Relaxed crystal structures

Na3AlF6 (P21/c), relaxed in PBE:
{"group": "P2_1/n", "cell": {"a": 5.481, "b": 5.686, "c": 7.901, "beta": 90.13}, "sites": [["Al", "2a", 0, 0, 0], ["Na", "2d", 0, 0, 0.5], ["Na", "4e", 0.5155, 0.9467, 0.2462], ["F", "4e", 0.108, 0.0493, 0.2177], ["F", "4e", 0.7282, 0.1747, 0.0477], ["F", "4e", 0.1637, 0.2671, 0.933]]}

Na2BeF4 (P-3m1), relaxed in PBE:
{"group": "P-3m1", "cell": {"a": 5.545, "c": 6.58}, "sites": [["Na", "1a", 0, 0, 0], ["Na", "1b", 0, 0, 0.5], ["Na", "2d", "1/3", "2/3", 0.8529], ["Be", "2d", "1/3", "2/3", 0.298], ["F", "2d", "1/3", "2/3", 0.5276], ["F", "6i", 0.1822, 0.8178, 0.2035]]}

Na4LiF5 (R-3m), relaxed in PBE:
{"group": "R-3m", "cell": {"a": 3.237, "c": 39.877}, "sites": [["Li", "3a", 0, 0, 0], ["Na", "6c", 0, 0, 0.2013], ["Na", "6c", 0, 0, 0.3961], ["F", "6c", 0, 0, 0.0974], ["F", "6c", 0, 0, 0.3051], ["F", "3b", 0, 0, 0.5]]}

Na4LiF5 (C2/m), relaxed in PBE:
{"group": "C2/m", "cell": {"a": 10.777, "b": 3.236, "c": 7.972, "beta": 119.42}, "sites": [["Li", "2a", 0, 0, 0], ["Na", "4i", 0.1996, 0, 0.8048], ["Na", "4i", 0.3994, 0, 0.6046], ["F", "4i", 0.5914, 0, 0.9097], ["F", "4i", 0.8054, 0, 0.7123], ["F", "2c", 0, 0, 0.5]]}

Na6LiF7 (R-3), relaxed in PBE:
{"group": "R-3", "cell": {"a": 8.649, "c": 8.021}, "sites": [["Li", "3a", 0, 0, 0], ["Na", "18f", 0.4272, 0.1421, 0.0026], ["F", "3b", 0, 0, 0.5], ["F", "18f", 0.4381, 0.1532, 0.4917]]}

Na4LiF5 (I4/mmm), relaxed in PBE:
{"group": "I4/mmm", "cell": {"a": 3.273, "c": 22.817}, "sites": [["Li", "2a", 0, 0, 0], ["Na", "4e", 0, 0, 0.1977], ["Na", "4e", 0, 0, 0.4043], ["F", "4e", 0, 0, 0.0924], ["F", "4e", 0, 0, 0.3015], ["F", "2b", 0, 0, 0.5]]}
